Relaxed structures: Cmcm Fe3Al2Si4(010) on P63/mmc Ru(10-11)

3 cells of Fe3Al2Si4(010) on 8 of Ru(10-11), with [001] along [10-1-2]; the film is strained by −0.6% and −2.3% in the plane and +1.0% along its normal. The learned potential PET-MAD placed the film on the substrate, for up to three pairs of terminations. DFT then relaxed up to 6 Å on each side of the interface, with the rest of the substrate held and the rest of the film rigid, and the same atoms of each slab alone.

The interface (24 Al, 36 Fe, 96 Ru and 48 Si atoms), relaxed in r2SCAN+rVV10:
204
Lattice="0 9.7305 0 -10.7966 0 0 0 0 38.4" pbc="T T F"
Ru -8.099 4.692 7.55
Ru -5.4 4.692 7.55
Ru -2.7 4.692 7.55
Ru -0.001 4.692 7.55
Ru -9.448 9.557 7.55
Ru -6.749 9.557 7.55
Ru -4.05 9.557 7.55
Ru -1.351 9.557 7.55
Ru -9.447 2.472 7.835
Ru -6.748 2.472 7.835
Ru -4.049 2.472 7.835
Ru -1.35 2.472 7.835
Ru -8.098 7.337 7.835
Ru -5.398 7.337 7.835
Ru -2.699 7.337 7.835
Ru 0 7.337 7.835
Ru -8.1 0.918 9.506
Ru -5.4 0.918 9.506
Ru -2.701 0.918 9.506
Ru -0.002 0.918 9.506
Ru -9.449 5.783 9.506
Ru -6.75 5.783 9.506
Ru -4.051 5.783 9.506
Ru -1.352 5.783 9.506
Ru -8.098 3.544 9.811
Ru -5.399 3.544 9.811
Ru -2.7 3.544 9.811
Ru 0 3.544 9.811
Ru -9.447 8.409 9.811
Ru -6.748 8.409 9.811
Ru -4.049 8.409 9.811
Ru -1.35 8.409 9.811
Ru -9.448 2.057 11.56
Ru -6.749 2.057 11.56
Ru -4.049 2.057 11.56
Ru -1.35 2.057 11.56
Ru -8.098 6.922 11.56
Ru -5.399 6.922 11.56
Ru -2.7 6.922 11.56
Ru -0.001 6.922 11.56
Ru -9.448 4.677 11.897
Ru -6.748 4.677 11.897
Ru -4.049 4.677 11.897
Ru -1.35 4.677 11.897
Ru -8.098 9.542 11.897
Ru -5.399 9.542 11.897
Ru -2.7 9.542 11.897
Ru 0 9.542 11.897
Ru -8.103 3.204 13.585
Ru -5.402 3.204 13.591
Ru -2.702 3.191 13.584
Ru -0.003 3.2 13.588
Ru -9.448 8.047 13.616
Ru -6.75 8.044 13.616
Ru -1.351 8.049 13.614
Ru -4.051 8.054 13.612
Ru -9.448 0.939 13.932
Ru -6.756 0.934 13.935
Ru -4.054 0.945 13.911
Ru -1.347 0.948 13.916
Ru -10.794 5.826 13.941
Ru -8.101 5.837 13.937
Ru -5.395 5.829 13.94
Ru -2.711 5.821 13.944
Ru -9.442 4.403 15.629
Ru -6.75 4.392 15.585
Ru -4.062 4.397 15.632
Ru -1.355 4.395 15.584
Ru -2.696 9.136 15.61
Ru -8.105 9.172 15.675
Ru -5.395 9.162 15.654
Ru -0.012 9.169 15.653
Ru -5.394 2.083 15.948
Ru -2.716 2.102 15.938
Ru -8.107 2.074 15.961
Ru -0.006 2.072 15.952
Ru -6.748 6.948 16.093
Ru -4.048 6.921 16.109
Ru -1.364 6.939 16.108
Ru -9.452 6.956 16.072
Ru -4.013 0.527 17.554
Ru -1.398 0.534 17.577
Ru -9.472 0.557 17.688
Ru -6.719 0.583 17.652
Ru -8.112 5.425 17.735
Ru -0.016 5.42 17.747
Ru -1.422 3.238 17.828
Ru -5.424 5.429 17.83
Ru -9.503 3.183 17.883
Ru -6.705 3.211 17.861
Ru -4.009 3.218 17.882
Ru -2.737 5.425 17.957
Ru -5.437 8.04 18.113
Ru -8.078 8.066 18.097
Ru -10.787 8.037 18.168
Ru -2.741 8.067 18.171
Si -0.343 1.767 19.221
Si -8.048 1.891 19.24
Si -4.988 1.644 19.259
Si -9.4 6.452 19.511
Si -1.414 6.651 19.59
Si -4.29 6.626 19.75
Al -2.613 0.357 19.889
Al -6.539 9.548 19.935
Al -9.595 0.01 20.077
Al -2.575 3.35 20.09
Al -9.735 3.599 20.239
Al -6.186 3.576 20.189
Fe -2.596 5.525 21.348
Fe -2.614 7.949 21.287
Fe -4.406 1.893 21.396
Fe -0.738 1.871 21.41
Fe -9.779 7.893 21.45
Fe -7.983 1.834 21.477
Fe -6.085 5.523 21.463
Fe -6.101 7.889 21.453
Fe -9.754 5.516 21.566
Si -0.782 9.325 21.69
Si -4.403 9.373 21.672
Si -4.341 4.127 21.786
Si -0.785 4.151 21.793
Si -7.941 4.15 21.858
Si -7.963 9.254 21.881
Si -0.808 6.732 22.245
Si -7.933 6.704 22.267
Si -4.332 6.744 22.354
Si -9.77 1.846 22.747
Si -6.168 1.849 22.739
Si -2.572 1.859 22.691
Si -2.568 4.446 23.443
Si -2.582 9.01 23.363
Si -9.775 4.392 23.518
Si -6.144 4.432 23.478
Si -9.802 9.013 23.465
Si -6.129 9.007 23.455
Fe -0.793 0.64 23.822
Fe -4.354 0.652 23.823
Fe -2.554 6.733 23.801
Fe -7.963 0.63 23.87
Fe -7.95 3.058 23.884
Fe -4.351 3.072 23.854
Fe -0.794 3.062 23.858
Fe -9.78 6.725 23.866
Fe -6.164 6.722 23.861
Al -7.969 8.1 24.947
Al -4.345 8.106 24.945
Al -0.796 8.108 24.94
Al -7.962 5.358 24.958
Al -4.359 5.357 24.96
Al -0.777 5.357 24.957
Si -9.767 1.859 25.124
Si -6.168 1.859 25.124
Si -2.569 1.859 25.124
Si -9.768 6.725 26.212
Si -6.17 6.725 26.212
Si -2.571 6.725 26.212
Al -7.968 0.501 26.393
Al -4.369 0.501 26.393
Al -0.77 0.501 26.393
Al -7.968 3.223 26.392
Al -4.37 3.223 26.392
Al -0.771 3.223 26.392
Fe -9.767 1.861 27.442
Fe -6.169 1.861 27.442
Fe -2.57 1.861 27.442
Fe -7.969 5.508 27.473
Fe -4.37 5.508 27.473
Fe -0.772 5.508 27.473
Fe -7.968 7.943 27.471
Fe -4.37 7.943 27.471
Fe -0.771 7.943 27.471
Si -9.768 4.137 27.872
Si -6.169 4.137 27.872
Si -2.57 4.137 27.872
Si -9.768 9.31 27.868
Si -6.169 9.31 27.868
Si -2.57 9.31 27.868
Si -9.768 6.725 28.541
Si -6.169 6.725 28.541
Si -2.57 6.725 28.541
Si -7.969 1.861 29.079
Si -4.37 1.861 29.079
Si -0.771 1.861 29.079
Si -7.969 4.421 29.574
Si -4.37 4.421 29.574
Si -0.771 4.421 29.574
Si -7.971 9.03 29.572
Si -4.372 9.03 29.572
Si -0.773 9.03 29.572
Fe -9.77 0.611 29.875
Fe -6.171 0.611 29.875
Fe -2.572 0.611 29.875
Fe -9.769 3.113 29.881
Fe -6.17 3.113 29.881
Fe -2.571 3.113 29.881
Fe -7.969 6.726 29.898
Fe -4.37 6.726 29.898
Fe -0.771 6.726 29.898
Al -9.77 5.39 30.956
Al -6.171 5.39 30.956
Al -2.573 5.39 30.956
Al -9.774 8.06 30.953
Al -6.175 8.06 30.953
Al -2.576 8.06 30.953

The strained slab of Cmcm Fe3Al2Si4(010) alone (24 Al, 36 Fe and 48 Si atoms), relaxed in r2SCAN+rVV10:
108
Lattice="0 9.7305 0 -10.7966 0 0 0 0 25.6" pbc="T T F"
Si -8.044 1.795 6.739
Si -4.441 1.796 6.739
Si -0.844 1.849 6.724
Al -9.867 0.399 7.908
Al -2.618 0.398 7.907
Al -9.837 3.244 7.934
Al -6.243 3.247 7.884
Al -2.648 3.243 7.934
Si -8.101 7.099 7.947
Si -4.385 7.096 7.947
Al -6.243 0.403 7.97
Si -0.844 6.303 7.981
Fe -8.046 1.791 9.209
Fe -4.439 1.791 9.209
Fe -0.844 1.867 9.219
Fe -6.243 5.449 9.186
Fe -9.79 5.479 9.189
Fe -2.695 5.479 9.189
Fe -9.964 7.9 9.183
Fe -6.243 7.881 9.193
Fe -2.521 7.9 9.183
Si -8.022 4.07 9.511
Si -4.464 4.07 9.511
Si -0.844 4.137 9.517
Si -8.083 9.237 9.514
Si -4.402 9.237 9.514
Si -0.844 9.359 9.549
Si -8.034 6.653 10.278
Si -4.452 6.653 10.279
Si -0.845 6.678 10.348
Si -9.841 1.828 10.519
Si -6.242 1.804 10.513
Si -2.644 1.828 10.519
Si -9.828 4.404 11.216
Si -6.243 4.405 11.215
Si -2.657 4.404 11.216
Si -9.855 8.96 11.226
Si -6.243 8.972 11.211
Si -2.631 8.96 11.226
Fe -8.052 0.594 11.618
Fe -4.434 0.594 11.618
Fe -0.844 0.631 11.645
Fe -8.036 3.02 11.625
Fe -4.449 3.02 11.625
Fe -0.844 3.053 11.623
Fe -9.818 6.684 11.677
Fe -6.243 6.688 11.677
Fe -2.668 6.684 11.677
Al -0.845 5.295 12.741
Al -8.039 8.076 12.745
Al -4.447 8.076 12.745
Al -8.036 5.293 12.754
Al -4.45 5.293 12.754
Al -0.844 8.066 12.759
Si -9.84 1.817 12.915
Si -6.241 1.817 12.915
Si -2.643 1.817 12.915
Si -9.842 6.683 14.004
Si -6.243 6.683 14.004
Si -2.644 6.683 14.004
Al -8.041 0.459 14.184
Al -4.442 0.459 14.184
Al -0.844 0.459 14.184
Al -8.042 3.18 14.184
Al -4.443 3.18 14.184
Al -0.844 3.18 14.184
Fe -9.841 1.819 15.233
Fe -6.242 1.819 15.233
Fe -2.643 1.819 15.233
Fe -8.043 5.466 15.264
Fe -4.444 5.466 15.264
Fe -0.845 5.466 15.264
Fe -8.042 7.901 15.262
Fe -4.443 7.901 15.262
Fe -0.844 7.901 15.262
Si -9.842 4.095 15.664
Si -6.243 4.095 15.664
Si -2.644 4.095 15.664
Si -9.841 9.268 15.659
Si -6.243 9.268 15.659
Si -2.644 9.268 15.659
Si -9.841 6.683 16.332
Si -6.243 6.683 16.332
Si -2.644 6.683 16.332
Si -8.042 1.818 16.87
Si -4.443 1.818 16.87
Si -0.845 1.818 16.87
Si -8.043 4.379 17.366
Si -4.444 4.379 17.366
Si -0.845 4.379 17.366
Si -8.045 8.987 17.363
Si -4.446 8.987 17.363
Si -0.847 8.987 17.363
Fe -9.844 0.568 17.667
Fe -6.245 0.568 17.667
Fe -2.646 0.568 17.667
Fe -9.843 3.07 17.673
Fe -6.244 3.07 17.673
Fe -2.645 3.07 17.673
Fe -8.042 6.683 17.689
Fe -4.443 6.683 17.689
Fe -0.845 6.683 17.689
Al -9.844 5.348 18.747
Al -6.245 5.348 18.747
Al -2.646 5.348 18.747
Al -9.848 8.018 18.744
Al -6.249 8.018 18.744
Al -2.65 8.018 18.744

The interface (24 Al, 36 Fe, 96 Ru and 48 Si atoms), relaxed in r2SCAN+rVV10:
204
Lattice="0 9.7305 0 -10.7966 0 0 0 0 38.4" pbc="T T F"
Ru -8.099 4.692 7.685
Ru -5.4 4.692 7.685
Ru -2.7 4.692 7.685
Ru -0.001 4.692 7.685
Ru -9.448 9.557 7.685
Ru -6.749 9.557 7.685
Ru -4.05 9.557 7.685
Ru -1.351 9.557 7.685
Ru -9.447 2.472 7.97
Ru -6.748 2.472 7.97
Ru -4.049 2.472 7.97
Ru -1.35 2.472 7.97
Ru -8.098 7.337 7.97
Ru -5.398 7.337 7.97
Ru -2.699 7.337 7.97
Ru 0 7.337 7.97
Ru -8.1 0.918 9.642
Ru -5.4 0.918 9.642
Ru -2.701 0.918 9.642
Ru -0.002 0.918 9.642
Ru -9.449 5.783 9.642
Ru -6.75 5.783 9.642
Ru -4.051 5.783 9.642
Ru -1.352 5.783 9.642
Ru -8.098 3.544 9.946
Ru -5.399 3.544 9.946
Ru -2.7 3.544 9.946
Ru 0 3.544 9.946
Ru -9.447 8.409 9.946
Ru -6.748 8.409 9.946
Ru -4.049 8.409 9.946
Ru -1.35 8.409 9.946
Ru -9.448 2.057 11.695
Ru -6.749 2.057 11.695
Ru -4.049 2.057 11.695
Ru -1.35 2.057 11.695
Ru -8.098 6.922 11.695
Ru -5.399 6.922 11.695
Ru -2.7 6.922 11.695
Ru -0.001 6.922 11.695
Ru -9.448 4.677 12.032
Ru -6.748 4.677 12.032
Ru -4.049 4.677 12.032
Ru -1.35 4.677 12.032
Ru -8.098 9.542 12.032
Ru -5.399 9.542 12.032
Ru -2.7 9.542 12.032
Ru 0 9.542 12.032
Ru -10.789 3.193 13.73
Ru -5.41 3.188 13.735
Ru -2.704 3.195 13.698
Ru -1.343 8.048 13.721
Ru -9.442 8.059 13.734
Ru -6.755 8.054 13.725
Ru -4.056 8.052 13.722
Ru -8.098 3.187 13.756
Ru -9.442 0.942 14.075
Ru -6.76 0.939 14.075
Ru -4.053 0.947 14.05
Ru -1.347 0.94 14.055
Ru -10.782 5.817 14.067
Ru -8.106 5.82 14.079
Ru -5.404 5.814 14.075
Ru -2.702 5.814 14.059
Ru -1.343 4.333 15.713
Ru -2.696 9.181 15.723
Ru -9.455 4.34 15.839
Ru -6.765 4.326 15.809
Ru -4.04 4.344 15.758
Ru -8.098 9.218 15.826
Ru -5.397 9.222 15.755
Ru -0.004 9.201 15.781
Ru -2.707 2.038 16.046
Ru -10.794 2.081 16.127
Ru -5.405 2.094 16.142
Ru -6.762 6.963 16.149
Ru -4.047 6.961 16.145
Ru -8.113 2.102 16.198
Ru -9.445 6.964 16.167
Ru -1.35 6.957 16.153
Ru -4.01 0.507 17.749
Ru -1.364 0.537 17.75
Ru -9.473 0.526 17.823
Ru -6.743 0.567 17.821
Ru -8.108 5.393 17.844
Ru -5.403 5.411 17.778
Ru -2.696 5.432 17.807
Ru -0.03 5.43 17.815
Ru -3.959 3.142 18.041
Ru -1.454 3.158 17.994
Ru -5.4 8.132 18.096
Ru -2.612 8.124 18.142
Ru -0.065 8.1 18.142
Ru -9.558 3.122 18.247
Ru -8.097 8.076 18.186
Ru -6.687 3.129 18.265
Si -3.968 6.72 19.326
Si -9.615 6.687 19.512
Si -6.596 6.693 19.561
Al -8.152 1.556 19.774
Al -4.917 1.607 19.761
Al -0.698 1.654 19.811
Al -8.159 4.254 20.035
Al -4.808 4.3 19.995
Al -0.845 4.326 19.968
Fe -0.978 9.012 20.774
Fe -2.81 2.931 20.942
Fe -0.894 6.531 20.933
Fe -4.626 8.952 20.857
Fe -8.186 8.951 21
Si -2.816 0.646 21.097
Fe -9.909 2.904 21.156
Fe -6.466 2.883 21.181
Fe -8.156 6.492 21.242
Fe -4.745 6.485 21.292
Si -9.934 0.603 21.366
Si -6.436 0.591 21.401
Si -2.821 5.183 21.367
Si -9.946 5.139 21.553
Si -6.442 5.089 21.665
Si -2.785 7.756 21.674
Si -10.015 7.803 21.92
Si -6.408 7.835 22.081
Si -4.576 2.842 22.349
Si -1.011 2.859 22.33
Si -8.203 2.821 22.506
Si -1.044 0.273 22.906
Si -4.552 0.262 22.967
Si -1.024 5.48 23.035
Si -8.205 0.274 23.103
Si -4.578 5.378 23.214
Si -8.216 5.419 23.263
Fe -2.798 1.654 23.4
Fe -1.066 7.754 23.407
Fe -10.026 1.635 23.482
Fe -6.374 1.612 23.499
Fe -2.767 4.072 23.473
Fe -8.234 7.745 23.525
Fe -4.526 7.751 23.491
Fe -6.409 4.028 23.624
Fe -10.033 4.079 23.556
Al -10.063 9.123 24.546
Al -2.785 9.138 24.541
Al -10.063 6.403 24.596
Al -6.381 6.413 24.61
Al -2.773 6.391 24.59
Al -6.358 9.116 24.568
Si -4.592 2.866 24.75
Si -1.009 2.872 24.744
Si -8.213 2.882 24.814
Si -8.204 7.748 25.873
Si -4.605 7.748 25.873
Si -1.006 7.748 25.873
Al -10.002 1.504 26.021
Al -6.404 1.504 26.021
Al -2.805 1.504 26.021
Al -10.003 4.263 26.02
Al -6.404 4.263 26.02
Al -2.805 4.263 26.02
Fe -8.203 2.883 27.086
Fe -4.604 2.883 27.086
Fe -1.005 2.883 27.086
Fe -10.004 6.533 27.135
Fe -6.405 6.533 27.135
Fe -2.806 6.533 27.135
Fe -10.003 8.962 27.133
Fe -6.404 8.962 27.133
Fe -2.805 8.962 27.133
Si -8.204 0.589 27.516
Si -4.605 0.589 27.516
Si -1.006 0.589 27.516
Si -8.204 5.173 27.517
Si -4.605 5.173 27.517
Si -1.006 5.173 27.517
Si -8.203 7.748 28.212
Si -4.604 7.748 28.212
Si -1.005 7.748 28.212
Si -10.003 2.885 28.451
Si -6.404 2.885 28.451
Si -2.805 2.885 28.451
Si -10.005 0.315 29.235
Si -6.406 0.315 29.235
Si -2.807 0.315 29.235
Si -10.003 5.45 29.237
Si -6.404 5.45 29.237
Si -2.805 5.45 29.237
Fe -8.207 1.677 29.544
Fe -4.608 1.677 29.544
Fe -1.009 1.677 29.544
Fe -8.206 4.09 29.551
Fe -4.607 4.09 29.551
Fe -1.008 4.09 29.551
Fe -10.002 7.748 29.582
Fe -6.403 7.748 29.582
Fe -2.804 7.748 29.582
Al -8.205 6.399 30.639
Al -4.606 6.399 30.639
Al -1.007 6.399 30.639
Al -8.208 9.097 30.638
Al -4.609 9.097 30.638
Al -1.01 9.097 30.638
Si -10.003 2.878 30.783
Si -6.404 2.878 30.783
Si -2.805 2.878 30.783

The strained slab of Cmcm Fe3Al2Si4(010) alone (24 Al, 36 Fe and 48 Si atoms), relaxed in r2SCAN+rVV10:
108
Lattice="0 9.7305 0 -10.7966 0 0 0 0 24" pbc="T T F"
Si -6.41 7.499 6.498
Si -9.999 7.905 6.494
Si -2.821 7.899 6.494
Al -8.205 1.517 6.634
Al -4.615 1.517 6.633
Al -8.213 4.232 6.647
Al -4.608 4.232 6.647
Al -1.012 4.228 6.618
Al -1.012 1.512 6.662
Fe -10.009 2.86 7.669
Fe -6.41 2.888 7.67
Fe -2.812 2.86 7.669
Fe -8.235 6.535 7.724
Fe -4.586 6.535 7.724
Fe -1.011 6.531 7.717
Fe -8.174 8.938 7.72
Fe -4.646 8.938 7.72
Fe -1.012 8.933 7.723
Si -9.994 0.555 8.025
Si -6.41 0.601 8.038
Si -2.826 0.556 8.025
Si -10.022 5.158 8.027
Si -6.41 5.189 8.03
Si -2.798 5.159 8.027
Si -10.011 7.719 8.851
Si -6.41 7.749 8.857
Si -2.81 7.719 8.851
Si -8.21 2.872 9.041
Si -4.61 2.872 9.041
Si -1.012 2.869 9.041
Si -8.206 0.282 9.745
Si -4.614 0.282 9.745
Si -1.012 0.285 9.741
Si -8.214 5.456 9.743
Si -4.606 5.456 9.743
Si -1.012 5.461 9.742
Fe -10.007 1.658 10.14
Fe -6.41 1.671 10.15
Fe -2.813 1.658 10.14
Fe -10.011 4.074 10.144
Fe -6.41 4.085 10.142
Fe -2.809 4.074 10.144
Fe -8.212 7.735 10.22
Fe -4.609 7.735 10.22
Fe -1.012 7.737 10.222
Al -10.011 6.359 11.275
Al -6.41 6.358 11.268
Al -2.81 6.359 11.275
Al -10.009 9.113 11.27
Al -6.41 9.11 11.278
Al -2.811 9.113 11.27
Si -8.21 2.868 11.426
Si -4.609 2.868 11.426
Si -1.012 2.872 11.426
Si -8.21 7.734 12.549
Si -4.611 7.734 12.549
Si -1.012 7.734 12.549
Al -10.009 1.49 12.697
Al -6.41 1.49 12.697
Al -2.811 1.49 12.697
Al -10.009 4.25 12.696
Al -6.41 4.25 12.696
Al -2.811 4.25 12.696
Fe -8.209 2.87 13.762
Fe -4.61 2.87 13.762
Fe -1.011 2.87 13.762
Fe -10.01 6.52 13.81
Fe -6.411 6.52 13.81
Fe -2.812 6.52 13.81
Fe -10.009 8.949 13.809
Fe -6.41 8.949 13.809
Fe -2.811 8.949 13.809
Si -8.21 0.576 14.192
Si -4.611 0.576 14.192
Si -1.012 0.576 14.192
Si -8.21 5.16 14.193
Si -4.611 5.16 14.193
Si -1.012 5.16 14.193
Si -8.209 7.735 14.888
Si -4.61 7.735 14.888
Si -1.012 7.735 14.888
Si -10.009 2.872 15.127
Si -6.41 2.872 15.127
Si -2.811 2.872 15.127
Si -10.011 0.302 15.911
Si -6.412 0.302 15.911
Si -2.813 0.302 15.911
Si -10.009 5.437 15.913
Si -6.41 5.437 15.913
Si -2.811 5.437 15.913
Fe -8.213 1.664 16.221
Fe -4.614 1.664 16.221
Fe -1.016 1.664 16.221
Fe -8.212 4.077 16.227
Fe -4.613 4.077 16.227
Fe -1.014 4.077 16.227
Fe -10.008 7.735 16.258
Fe -6.409 7.735 16.258
Fe -2.81 7.735 16.258
Al -8.211 6.386 17.315
Al -4.612 6.386 17.315
Al -1.013 6.386 17.315
Al -8.214 9.084 17.314
Al -4.615 9.084 17.314
Al -1.016 9.084 17.314
Si -10.009 2.865 17.459
Si -6.41 2.865 17.459
Si -2.811 2.865 17.459

The interface (24 Al, 36 Fe, 96 Ru and 48 Si atoms), relaxed in r2SCAN+rVV10:
204
Lattice="0 9.7305 0 -10.7966 0 0 0 0 38.4" pbc="T T F"
Ru -8.099 4.692 7.309
Ru -5.4 4.692 7.309
Ru -2.7 4.692 7.309
Ru -0.001 4.692 7.309
Ru -9.448 9.557 7.309
Ru -6.749 9.557 7.309
Ru -4.05 9.557 7.309
Ru -1.351 9.557 7.309
Ru -9.447 2.472 7.594
Ru -6.748 2.472 7.594
Ru -4.049 2.472 7.594
Ru -1.35 2.472 7.594
Ru -8.098 7.337 7.594
Ru -5.398 7.337 7.594
Ru -2.699 7.337 7.594
Ru 0 7.337 7.594
Ru -8.1 0.918 9.265
Ru -5.4 0.918 9.265
Ru -2.701 0.918 9.265
Ru -0.002 0.918 9.265
Ru -9.449 5.783 9.265
Ru -6.75 5.783 9.265
Ru -4.051 5.783 9.265
Ru -1.352 5.783 9.265
Ru -8.098 3.544 9.57
Ru -5.399 3.544 9.57
Ru -2.7 3.544 9.57
Ru 0 3.544 9.57
Ru -9.447 8.409 9.57
Ru -6.748 8.409 9.57
Ru -4.049 8.409 9.57
Ru -1.35 8.409 9.57
Ru -9.448 2.057 11.319
Ru -6.749 2.057 11.319
Ru -4.049 2.057 11.319
Ru -1.35 2.057 11.319
Ru -8.098 6.922 11.319
Ru -5.399 6.922 11.319
Ru -2.7 6.922 11.319
Ru -0.001 6.922 11.319
Ru -9.448 4.677 11.656
Ru -6.748 4.677 11.656
Ru -4.049 4.677 11.656
Ru -1.35 4.677 11.656
Ru -8.098 9.542 11.656
Ru -5.399 9.542 11.656
Ru -2.7 9.542 11.656
Ru 0 9.542 11.656
Ru -1.35 8.046 13.326
Ru -10.794 3.189 13.361
Ru -8.096 3.196 13.352
Ru -5.401 3.196 13.351
Ru -2.703 3.189 13.36
Ru -9.449 8.048 13.358
Ru -6.749 8.044 13.363
Ru -4.048 8.048 13.358
Ru -9.446 0.969 13.698
Ru -6.748 0.968 13.688
Ru -4.051 0.969 13.698
Ru -1.35 0.954 13.686
Ru -10.794 5.802 13.676
Ru -8.101 5.803 13.698
Ru -5.397 5.803 13.698
Ru -2.704 5.802 13.676
Ru -9.454 4.304 15.415
Ru -6.748 4.34 15.426
Ru -4.043 4.304 15.415
Ru -1.35 4.299 15.394
Ru -8.09 9.226 15.408
Ru -5.407 9.225 15.408
Ru -10.79 9.26 15.373
Ru -2.707 9.26 15.373
Ru -1.35 6.862 15.666
Ru -8.095 2.127 15.758
Ru -5.402 2.127 15.757
Ru -2.684 2.109 15.8
Ru -0.016 2.109 15.8
Ru -9.435 6.904 15.77
Ru -6.749 6.931 15.843
Ru -4.063 6.904 15.77
Ru -9.449 0.623 17.374
Ru -6.748 0.634 17.365
Ru -4.048 0.623 17.374
Ru -1.35 0.64 17.546
Ru -8.1 5.306 17.512
Ru -5.397 5.307 17.512
Ru -2.666 5.258 17.451
Ru -0.035 5.257 17.451
Ru -2.583 8.021 17.53
Ru -0.118 8.021 17.53
Ru -8.178 8.063 17.732
Ru -5.32 8.062 17.733
Ru -9.442 3.12 17.877
Ru -6.747 3.135 17.872
Ru -4.054 3.121 17.875
Ru -1.351 3.131 18.278
Al -9.819 6.658 19.134
Al -3.676 6.659 19.136
Al -6.75 6.641 19.22
Al -10.215 9.25 19.41
Al -6.751 9.23 19.441
Al -3.284 9.25 19.41
Si -1.35 5.678 19.601
Fe -10.277 4.344 20.021
Fe -3.219 4.344 20.019
Fe -10.303 1.87 20.087
Fe -6.754 1.892 20.144
Fe -3.193 1.869 20.085
Fe -6.754 4.342 20.174
Fe -1.351 7.964 20.214
Si -1.351 0.567 20.526
Fe -8.483 7.993 20.537
Fe -5.017 7.993 20.535
Si -8.514 0.574 20.72
Si -4.988 0.577 20.717
Si -1.351 3.195 20.795
Si -8.475 5.659 20.782
Si -5.026 5.656 20.779
Si -8.558 3.106 20.988
Si -4.944 3.106 20.967
Si -10.402 7.922 21.65
Si -3.099 7.923 21.649
Si -6.75 7.953 21.815
Si -10.494 5.413 22.104
Si -3.006 5.413 22.102
Si -10.379 0.857 22.253
Si -3.122 0.857 22.25
Si -6.75 0.846 22.388
Si -6.75 5.405 22.449
Fe -10.443 3.139 22.556
Fe -6.747 3.128 22.646
Fe -3.061 3.139 22.554
Fe -1.352 9.24 22.676
Fe -8.575 6.753 22.777
Fe -4.925 6.753 22.775
Fe -1.352 6.813 22.765
Fe -8.569 9.242 22.778
Fe -4.932 9.242 22.777
Al -8.591 1.803 23.779
Al -4.909 1.802 23.779
Al -1.353 1.784 23.779
Al -8.664 4.504 23.752
Al -4.836 4.504 23.752
Al -1.353 4.532 23.773
Si -10.354 8.005 24.006
Si -3.147 8.005 24.005
Si -6.75 8.025 24.069
Si -10.349 3.147 25.104
Si -6.75 3.147 25.104
Si -3.151 3.147 25.104
Al -8.55 6.643 25.249
Al -4.951 6.643 25.249
Al -1.352 6.643 25.249
Al -8.55 9.382 25.249
Al -4.951 9.382 25.249
Al -1.352 9.382 25.249
Fe -8.551 1.942 26.342
Fe -4.952 1.942 26.342
Fe -1.353 1.942 26.342
Fe -8.551 4.354 26.342
Fe -4.952 4.354 26.342
Fe -1.353 4.354 26.342
Fe -10.349 8.013 26.296
Fe -6.75 8.013 26.296
Fe -3.151 8.013 26.296
Si -10.349 0.583 26.73
Si -6.751 0.583 26.73
Si -3.152 0.583 26.73
Si -10.35 5.709 26.729
Si -6.751 5.709 26.729
Si -3.152 5.709 26.729
Si -10.351 3.148 27.476
Si -6.752 3.148 27.476
Si -3.153 3.148 27.476
Si -8.55 8.015 27.653
Si -4.951 8.015 27.653
Si -1.352 8.015 27.653
Si -8.551 0.861 28.438
Si -4.952 0.861 28.438
Si -1.353 0.861 28.438
Si -8.553 5.434 28.436
Si -4.954 5.434 28.436
Si -1.355 5.434 28.436
Fe -10.352 6.819 28.743
Fe -6.753 6.819 28.743
Fe -3.155 6.819 28.743
Fe -10.351 9.21 28.748
Fe -6.752 9.21 28.748
Fe -3.153 9.21 28.748
Fe -8.553 3.147 28.799
Fe -4.954 3.147 28.799
Fe -1.355 3.147 28.799
Al -10.351 1.691 30.021
Al -6.753 1.691 30.021
Al -3.154 1.691 30.021
Al -10.352 4.599 30.016
Al -6.753 4.599 30.016
Al -3.155 4.599 30.016
Si -8.55 8.013 29.98
Si -4.951 8.013 29.98
Si -1.352 8.013 29.98
Si -8.549 3.143 31.145
Si -4.95 3.143 31.145
Si -1.351 3.143 31.145
